Relaxed point defects in NiPd2Si3 (Pnma)

Each is one defect in a periodic cell, named by the atoms that it adds and removes. Nearby atoms may have rearranged, and its site needn't be the most stable one. Unless it was free, the lattice is the bulk crystal's, which may come from another functional.

One Ni vacancy (Ni15Pd32Si48), relaxed in r2SCAN:
95
Lattice="5.4371 -6.8513 0 10.8742 0 0 21.7484 0 17.8227" pbc="T T T"
Si 6.971 -4.304 0.504
Si 12.465 -4.26 0.47
Si 7.028 -0.879 0.47
Si 1.534 -0.834 0.504
Ni 10.918 -5.995 1.103
Ni 5.464 -2.617 1.117
Ni 10.901 -2.522 1.117
Pd 8.168 -5.995 1.74
Pd 13.67 -5.995 1.724
Pd 8.184 -2.574 1.787
Pd 13.621 -2.565 1.787
Si 15.462 -4.365 2.406
Si 9.989 -4.265 2.41
Si 4.551 -0.873 2.41
Si 10.025 -0.774 2.406
Si 17.154 -5.995 3.183
Si 11.823 -5.995 3.29
Si 6.351 -2.554 3.349
Si 11.788 -2.585 3.349
Pd 13.611 -4.296 4.081
Pd 19.027 -4.294 4.087
Pd 8.174 -0.842 4.081
Pd 13.59 -0.844 4.087
Pd 10.882 -4.333 4.813
Pd 16.317 -4.278 4.844
Pd 10.88 -0.861 4.844
Pd 16.319 -0.806 4.813
Si 9.1 -2.572 5.547
Si 14.537 -2.566 5.547
Si 14.537 -5.995 5.585
Si 19.941 -5.995 5.582
Si 12.717 -4.289 6.476
Si 18.147 -4.278 6.476
Si 12.709 -0.86 6.476
Si 18.154 -0.849 6.476
Pd 16.357 -5.995 7.144
Pd 21.782 -5.995 7.147
Pd 10.909 -2.601 7.14
Pd 16.346 -2.537 7.14
Ni 19.069 -5.995 7.807
Ni 24.518 -5.995 7.802
Ni 13.635 -2.572 7.789
Ni 19.072 -2.567 7.789
Si 15.205 -4.273 8.442
Si 20.642 -0.866 8.442
Si 20.624 -4.289 8.456
Si 15.187 -0.85 8.456
Si 17.417 -5.995 9.377
Si 22.864 -5.995 9.369
Si 17.435 -2.563 9.37
Si 22.872 -2.576 9.37
Ni 18.979 -4.289 10.022
Ni 24.431 -4.289 10.011
Ni 13.542 -0.849 10.022
Ni 18.994 -0.85 10.011
Pd 21.708 -4.287 10.683
Pd 27.15 -4.273 10.687
Pd 16.271 -0.851 10.683
Pd 21.713 -0.865 10.687
Si 25.36 -5.995 11.342
Si 19.907 -2.571 11.325
Si 25.344 -2.567 11.325
Si 19.904 -5.995 11.355
Si 23.543 -4.294 12.234
Si 18.106 -0.844 12.234
Si 28.972 -4.28 12.255
Si 23.535 -0.859 12.255
Pd 21.735 -5.995 13.019
Pd 27.18 -5.995 13.029
Pd 21.743 -2.591 12.989
Pd 27.18 -2.547 12.989
Pd 24.465 -5.995 13.727
Pd 29.886 -5.995 13.749
Pd 19.028 -2.552 13.728
Pd 24.465 -2.586 13.728
Si 26.269 -4.255 14.496
Si 31.681 -4.286 14.507
Si 20.832 -0.883 14.496
Si 26.244 -0.852 14.507
Si 33.506 -5.995 15.431
Si 22.655 -2.626 15.375
Si 28.092 -2.513 15.375
Si 28.031 -5.995 15.466
Pd 24.449 -4.358 16.07
Pd 29.852 -4.3 16.065
Pd 24.415 -0.839 16.065
Pd 29.886 -0.781 16.07
Ni 32.561 -4.266 16.737
Ni 27.15 -4.182 16.68
Ni 21.713 -0.957 16.68
Ni 27.124 -0.873 16.737
Si 31.021 -5.995 17.361
Si 36.744 -5.995 17.445
Si 25.531 -2.583 17.377
Si 30.968 -2.555 17.377
